Relaxed surfaces of BaCo2B2 (I4/mmm)

Miller indices refer to the conventional cell with roughly a = 3.7 Å, c = 11.2 Å. A slab's termination, or an adsorbate's site, needn't be the most stable one. Unless it was free, the lattice is the bulk crystal's, which may come from another functional.

A (001) slab (12 B, 6 Ba and 12 Co atoms), relaxed in r2SCAN:
30
Lattice="5.1245 0 0 0 5.1245 0 0 0 32.8496" pbc="T T F"
Ba 0 0 8.183
B 2.562 0 10.061
B 0 2.562 10.06
Co 1.291 1.291 10.723
Co 3.834 1.291 10.723
Co 1.291 3.834 10.723
Co 3.834 3.834 10.723
B 0 0 11.434
B 2.562 2.562 11.504
Ba 2.562 0 13.584
Ba 0 2.562 13.585
B 0 0 15.695
B 2.562 2.562 15.705
Co 1.28 1.281 16.425
Co 3.844 1.281 16.425
Co 1.28 3.843 16.425
Co 3.844 3.843 16.425
B 2.562 0 17.145
B 0 2.562 17.154
Ba 0 0 19.265
Ba 2.562 2.562 19.266
B 2.562 0 21.346
B 0 2.562 21.416
Co 1.291 1.271 22.127
Co 3.834 1.271 22.127
Co 1.291 3.853 22.127
Co 3.834 3.853 22.127
B 0 0 22.79
B 2.562 2.562 22.789
Ba 0 2.562 24.667

A (112) slab (12 B, 6 Ba and 12 Co atoms), relaxed in r2SCAN:
30
Lattice="5.1245 0 0 0 6.2341 0 0 0 29.2189" pbc="T T F"
Ba 2.562 5.384 8.118
B 0 3.246 8.167
Co 1.286 2.127 8.869
Co 3.838 2.127 8.869
B 0 0.937 9.63
B 2.562 2.242 10.294
Ba 0 4.174 11.03
Co 1.289 0.993 11.104
Co 3.835 0.993 11.104
B 2.562 6.061 11.981
B 0 1.121 12.557
Ba 2.562 3.072 13.444
Co 1.282 6.182 13.442
Co 3.843 6.182 13.442
B 0 4.991 14.312
B 2.562 0.105 14.907
Ba 0 2.025 15.775
Co 1.28 5.148 15.777
Co 3.844 5.148 15.777
B 2.562 3.975 16.662
B 0 5.269 17.238
Co 1.273 4.104 18.115
Co 3.851 4.104 18.115
Ba 2.562 0.923 18.189
B 0 2.855 18.924
B 2.562 4.159 19.588
Co 1.276 2.969 20.349
Co 3.848 2.969 20.349
B 2.562 1.85 21.052
Ba 0 5.946 21.101

A (101) slab (10 B, 5 Ba and 10 Co atoms), relaxed in r2SCAN:
25
Lattice="3.6236 0 0 -1.8118 5.965 0 0 0 31.7764" pbc="T T F"
B 1.812 1.663 8.035
Co 0 2.158 8.322
Ba 1.812 4.99 8.689
Co 1.812 1.693 9.95
B 0 2.375 10.186
B 1.812 0.332 11.342
Co 0 1.032 11.589
Ba 1.812 3.79 12.42
Co 1.812 0.496 13.297
B 0 1.183 13.52
B 0 5.227 14.805
Co 1.812 5.917 15.028
Ba 1.812 2.663 15.888
Co 0 5.374 16.748
B 0 0.099 16.971
B 0 4.143 18.257
Co 1.812 4.83 18.479
Ba 1.812 1.536 19.356
Co 0 4.294 20.187
B 1.812 4.994 20.434
B 0 2.951 21.59
Co 1.812 3.634 21.826
Ba 1.812 0.336 23.088
Co 0 3.168 23.455
B 1.812 3.663 23.741

A (103) slab (12 B, 6 Ba and 12 Co atoms), relaxed in r2SCAN:
30
Lattice="3.6236 0 0 -1.8118 7.864 0 0 0 30.203" pbc="T T F"
Co 1.812 2.125 8.159
B 0 2.657 8.521
Ba 1.812 5.562 8.454
B 1.812 0.354 8.772
Co 0 0.813 9.253
Co 0 7.375 10.521
B 0 0.044 11.029
Ba 1.812 2.869 11.168
B 0 5.594 11.294
Co 1.812 6.132 11.809
Co 0 4.901 13.13
B 1.812 5.43 13.629
Ba 1.812 0.352 13.792
B 0 3.135 13.951
Co 1.812 3.658 14.448
Co 0 2.402 15.755
B 1.812 2.925 16.252
Ba 0 5.708 16.411
B 0 0.63 16.574
Co 1.812 1.159 17.073
Co 1.812 7.792 18.394
B 1.812 0.467 18.909
Ba 0 3.191 19.035
B 1.812 6.016 19.174
Co 0 6.549 19.682
Co 1.812 5.247 20.95
B 0 5.707 21.431
Ba 0 0.498 21.749
B 1.812 3.403 21.682
Co 0 3.935 22.044

A (102) slab (14 B, 7 Ba and 14 Co atoms), relaxed in r2SCAN:
35
Lattice="3.6236 0 0 0 13.4802 0 0 0 25.746" pbc="T T F"
B 0 6.659 8.09
Ba 1.812 4.008 8.218
Co 1.812 0.651 8.538
Co 1.812 7.088 8.486
B 0 1.232 8.804
B 1.812 12.493 9.438
Ba 0 9.766 9.485
Co 0 13.015 9.829
Co 0 6.255 9.965
B 1.812 6.86 10.347
B 0 4.598 10.992
Co 1.812 11.94 11.299
Ba 1.812 1.904 11.369
Co 1.812 5.235 11.411
B 0 12.546 11.699
B 1.812 10.361 12.417
Co 0 10.966 12.812
Co 0 4.306 12.934
Ba 0 7.636 12.873
B 1.812 4.911 13.329
B 0 2.726 14.047
Co 1.812 10.037 14.335
Co 1.812 3.332 14.447
Ba 1.812 13.368 14.377
B 0 10.673 14.754
B 1.812 8.412 15.399
Co 0 9.016 15.781
Co 0 2.257 15.917
B 1.812 2.779 16.308
Ba 0 5.506 16.261
B 0 0.56 16.942
Co 1.812 1.141 17.208
Co 1.812 8.184 17.26
Ba 1.812 11.264 17.528
B 0 8.613 17.656

A (307) slab (22 B, 11 Ba and 22 Co atoms), relaxed in r2SCAN:
55
Lattice="3.6236 0 0 -1.8118 21.2494 0 0 0 25.976" pbc="T T F"
Ba 1.812 5.805 8.116
Co 1.812 2.432 8.203
B 0 8.455 8.157
B 0 2.998 8.516
Co 1.812 8.855 8.581
B 1.812 0.734 8.996
Ba 1.812 19.318 8.973
Co 1.812 15.902 9.074
Co 0 1.244 9.425
B 0 16.463 9.369
Ba 0 11.467 9.741
B 1.812 14.204 9.859
Co 0 7.927 10.003
Co 0 14.696 10.283
B 1.812 8.505 10.423
Co 1.812 0.095 10.83
B 0 6.211 10.929
Ba 1.812 3.504 11.126
B 0 0.68 11.269
Co 1.812 6.818 11.387
Co 1.812 13.52 11.678
B 0 19.673 11.812
Ba 1.812 16.949 11.98
B 0 14.101 12.117
Co 1.812 20.269 12.259
B 1.812 11.872 12.695
Co 0 5.789 12.848
Ba 0 9.12 12.988
Co 0 12.451 13.128
B 1.812 6.368 13.281
Co 0 19.22 13.717
B 0 4.139 13.859
Ba 1.812 1.291 13.996
B 1.812 19.816 14.164
Co 1.812 4.72 14.298
Co 1.812 11.422 14.589
B 0 17.56 14.707
Ba 1.812 14.736 14.85
B 0 12.028 15.047
Co 1.812 18.145 15.146
B 1.812 9.735 15.553
Co 0 3.544 15.693
Co 0 10.313 15.973
B 1.812 4.036 16.117
Ba 0 6.773 16.235
B 0 1.777 16.607
Co 0 16.996 16.551
Co 1.812 2.337 16.902
B 1.812 17.506 16.98
Ba 0 20.171 17.003
Co 1.812 9.385 17.395
B 0 15.242 17.46
B 0 9.785 17.819
Co 1.812 15.808 17.773
Ba 1.812 12.435 17.86

A (305) slab (20 B, 10 Ba and 20 Co atoms), relaxed in r2SCAN:
50
Lattice="3.6236 0 0 -1.8118 19.3069 0 0 0 26.6138" pbc="T T F"
B 0 7.011 8.13
Ba 1.812 4.382 8.442
Co 1.812 7.465 8.492
Co 1.812 1.067 8.998
B 1.812 12.91 9.092
B 0 1.665 9.226
Ba 0 10.19 9.323
Co 0 13.352 9.467
Co 0 6.752 10.031
B 0 18.801 10.009
Ba 1.812 16.083 10.248
Co 0 0.043 10.363
B 1.812 7.387 10.368
Co 1.812 12.578 10.984
B 0 5.176 11.174
B 0 13.201 11.33
Co 1.812 5.842 11.545
Ba 1.812 2.516 11.738
Co 0 18.384 11.905
B 1.812 11.025 12.157
B 1.812 19.018 12.261
Co 0 11.67 12.518
Ba 0 8.339 12.839
Co 0 5.023 13.131
B 0 16.889 13.132
B 1.812 5.655 13.482
Co 1.812 17.52 13.483
Ba 1.812 14.205 13.774
Co 1.812 10.873 14.096
B 0 3.525 14.352
B 0 11.518 14.457
Co 1.812 4.16 14.709
Ba 1.812 0.721 14.876
Co 0 16.702 15.068
B 1.812 9.342 15.284
B 1.812 17.367 15.439
Co 0 9.965 15.63
B 0 15.156 16.246
Co 0 3.194 16.251
Ba 0 6.46 16.366
B 1.812 3.743 16.605
Co 1.812 15.792 16.583
Co 1.812 9.192 17.147
Ba 1.812 12.354 17.291
B 0 1.571 17.388
B 0 9.633 17.522
Co 1.812 2.17 17.616
Co 0 15.079 18.121
Ba 0 18.162 18.171
B 1.812 15.532 18.484

A (305) slab (40 B, 20 Ba and 40 Co atoms), relaxed in r2SCAN:
100
Lattice="7.2472 0 0 -1.8118 19.3069 0 0 0 26.4665" pbc="T T F"
Ba 0.01 0.245 7.869
Co 1.812 16.055 8.31
Co 5.436 16.126 8.37
B -0.001 8.643 8.543
B 3.624 8.647 8.543
B 3.624 16.649 8.54
B 0 16.65 8.541
Ba 1.812 6.011 8.935
Ba 5.432 6.029 8.884
Co 1.811 9.111 8.899
Co 5.436 9.114 8.9
B 1.812 14.542 9.403
B 5.436 14.574 9.418
Co 1.812 2.652 9.461
Co 5.435 2.65 9.452
B -0.001 3.248 9.661
B 3.624 3.278 9.672
Ba -0.001 11.862 9.689
Ba 3.624 11.862 9.686
Co 0.005 15.117 9.75
Co 3.619 15.115 9.749
Co -0.001 8.408 10.446
Co 3.624 8.409 10.446
B 1.809 1.109 10.533
B 5.438 1.105 10.524
B 1.811 9.042 10.775
B 5.435 9.049 10.777
Ba 1.813 17.786 10.83
Co -0.001 1.673 10.867
Co 3.625 1.706 10.863
Ba 5.435 17.588 11.126
Co 1.812 14.214 11.313
Co 5.436 14.208 11.319
B -0.001 6.847 11.613
B 3.624 6.847 11.611
B 0.001 14.856 11.665
B 3.623 14.856 11.664
Co 1.812 7.515 11.976
Co 5.435 7.52 11.974
Ba 5.437 4.215 12.17
Ba 1.812 4.171 12.257
Co 5.437 0.817 12.448
Co 1.81 0.813 12.457
B 1.812 12.73 12.552
B 5.436 12.719 12.552
B 0.002 1.455 12.798
B 3.622 1.454 12.785
Co -0.001 13.362 12.898
Co 3.625 13.362 12.897
Ba 0.001 10.037 13.234
Ba 3.623 10.038 13.232
Co -0.001 6.713 13.57
Co 3.624 6.713 13.569
B 0.001 18.621 13.682
B 3.622 18.62 13.668
B 1.812 7.345 13.915
B 5.435 7.356 13.915
Co 1.814 19.262 14.009
Co 5.433 19.258 14.019
Ba 1.812 15.904 14.209
Ba 5.434 15.86 14.296
Co 1.812 12.56 14.491
Co 5.436 12.555 14.492
B 0.001 5.219 14.802
B 3.622 5.219 14.801
B -0.001 13.228 14.855
B 3.624 13.228 14.854
Co 5.435 5.867 15.148
Co 1.812 5.862 15.153
Ba 5.436 2.487 15.34
Ba 1.811 2.289 15.636
Co -0.001 18.369 15.603
Co 3.624 18.402 15.6
B 1.812 11.033 15.692
B 5.435 11.026 15.69
B 1.814 18.966 15.933
B 5.432 18.97 15.943
Co 0 11.666 16.021
Co 3.624 11.667 16.02
Co 0.004 4.96 16.718
Co 3.619 4.959 16.717
Ba -0.001 8.213 16.781
Ba 3.624 8.213 16.777
B -0.001 16.797 16.795
B 3.625 16.827 16.806
B 5.435 5.501 17.048
Co 1.812 17.423 17.006
Co 5.436 17.425 17.014
B 1.812 5.533 17.063
Ba 1.811 14.064 17.532
Co 1.813 10.964 17.568
Co 5.435 10.961 17.567
Ba 5.438 14.046 17.583
B 0 3.426 17.927
B 3.623 3.425 17.926
B 0 11.428 17.923
B 3.624 11.432 17.923
Co 5.435 3.949 18.097
Co 1.812 4.02 18.156
Ba 5.425 0.524 18.598

A (215) slab (16 B, 8 Ba and 16 Co atoms), relaxed in r2SCAN:
40
Lattice="8.07 0 0 -4.0023 7.0076 0 0 0 26.1743" pbc="T T F"
Ba 0.214 2.488 7.959
B -1.496 5.472 8.163
Co 4.939 4.663 8.302
Co -2.3 6.936 8.953
B 4.049 6.135 9.058
Ba 5.035 0.047 9.293
B 4.165 3.232 9.264
Co 2.539 2.35 9.649
Co 3.205 4.718 10.104
B 1.555 3.792 10.409
B 1.742 0.88 10.607
Co 8.033 0.057 10.77
Ba -1.571 4.667 11.068
Co 0.794 2.351 11.47
B 7.143 1.499 11.694
B 3.306 5.597 11.823
Co 1.592 4.71 12.102
Ba 4.042 2.349 12.386
Co 6.39 0.038 12.731
B 0.666 6.161 12.986
B 0.896 3.238 13.188
Co -0.826 2.354 13.444
Ba 1.522 0.042 13.788
Co -0.03 4.689 14.073
B -1.744 3.802 14.351
B 6.491 0.892 14.48
Co 4.77 0.04 14.704
Ba 3.133 4.732 15.106
Co 5.601 2.334 15.405
B 3.822 1.511 15.568
B 0.007 5.607 15.765
Co -1.644 4.681 16.071
Co 3.025 0.042 16.525
Ba 0.529 2.344 16.882
B -2.603 6.167 16.91
B 5.582 3.264 17.116
Co 3.862 2.463 17.221
Co 4.693 4.736 17.872
B 3.058 3.927 18.011
Ba 1.348 6.911 18.215

A (105) slab (24 B, 12 Ba and 24 Co atoms), relaxed in r2SCAN:
60
Lattice="7.2472 0 0 -1.8118 10.6941 0 0 0 27.3542" pbc="T T F"
Ba 0.01 0.582 7.932
Co 1.813 4.612 8.704
Co 5.437 4.6 8.698
B 1.829 2.768 8.892
B 5.419 2.757 8.885
B 0.001 5.041 9.144
B 3.626 4.999 9.183
Co 3.625 3.036 9.434
Co 0.001 3.06 9.417
Ba 1.811 7.804 9.73
Ba 5.433 7.636 9.878
Co 1.818 1.475 10.335
Co 5.43 1.471 10.333
B -0.007 10.244 10.6
B 3.631 10.243 10.604
B 0 1.841 10.935
B 3.625 1.869 10.975
Co 1.812 10.638 11.22
Co 5.436 10.62 11.228
Ba 5.432 4.535 11.811
Ba 1.816 4.584 11.785
Co -0.001 9.1 12.184
Co 3.625 9.097 12.187
B 0 7.187 12.551
B 3.624 7.184 12.56
B 1.812 9.498 12.789
B 5.436 9.495 12.812
Co 1.811 7.585 13.167
Co 5.436 7.582 13.178
Ba 1.815 1.5 13.67
Ba 5.432 1.471 13.684
Co -0.001 6.083 14.176
Co 3.624 6.08 14.188
B 0 4.17 14.542
B 3.624 4.167 14.565
B 1.812 6.481 14.794
B 5.436 6.478 14.803
Co 1.81 4.568 15.167
Co 5.437 4.565 15.17
Ba 0.003 9.13 15.543
Ba 3.62 9.081 15.569
Co -0.001 3.045 16.126
Co 3.624 3.027 16.134
B 0 1.13 16.419
B 3.622 1.102 16.38
B 1.804 3.422 16.75
B 5.442 3.421 16.754
Co 1.817 1.5 17.021
Co 5.429 1.496 17.019
Ba 0.003 6.029 17.476
Ba 3.624 5.861 17.624
Co 1.811 10.629 17.921
Co 5.435 10.605 17.937
B 5.435 8.624 18.21
B 1.809 8.667 18.171
B 1.828 0.214 18.469
B 5.418 0.203 18.462
Co 3.623 9.053 18.65
Co -0.002 9.065 18.656
Ba -0.01 2.389 19.422

A (314) slab (20 B, 10 Ba and 20 Co atoms), relaxed in r2SCAN:
50
Lattice="6.2341 0 0 2.1062 11.2636 0 0 0 26.4273" pbc="T T F"
Ba 5.608 1.876 7.931
Co 2.159 0.315 8.163
B 3.221 10.049 8.306
B 3.355 3.888 9.002
Co 2.149 2.524 9.095
Co 3.067 8.315 9.098
Ba 6.401 9.495 9.17
B 2.221 6.61 9.26
B 2.324 0.796 9.944
Co 2.12 4.867 10.019
Ba 5.3 6.01 10.008
Co 3.202 10.563 10.159
B 0.91 3.337 10.288
B 3.27 8.769 10.886
Co 1.005 1.584 11.146
Co 2.125 7.185 11.104
B 6.07 0.066 11.394
Ba 4.18 2.716 11.625
B 2.184 5.411 11.88
Co 0.988 3.907 12.139
Co 2.05 9.538 12.173
B 7.114 8.001 12.384
Ba 5.183 10.715 12.773
B 1.159 2.136 12.975
Co 7.215 6.224 13.16
Co 6.221 0.589 13.267
B 6.044 4.677 13.452
Ba 4.125 7.362 13.655
B 2.195 10.075 14.043
Co 6.215 2.906 14.289
Co 7.259 8.539 14.255
B 5.019 1.402 14.547
Ba 3.023 4.098 14.802
B 7.367 6.747 15.033
Co 6.198 5.229 15.282
Co 7.184 10.892 15.323
B 6.039 9.308 15.541
B 6.293 3.476 16.139
Co 6.107 7.514 16.268
Ba 1.903 0.804 16.42
Co 5.083 1.946 16.409
B 4.879 6.017 16.483
B 4.981 0.204 17.168
Co 5.054 4.29 17.333
Ba 2.908 8.582 17.257
Co 6.242 9.761 17.33
B 3.847 2.925 17.425
B 6.088 8.028 18.121
Co 5.043 6.499 18.264
Ba 1.595 4.938 18.496
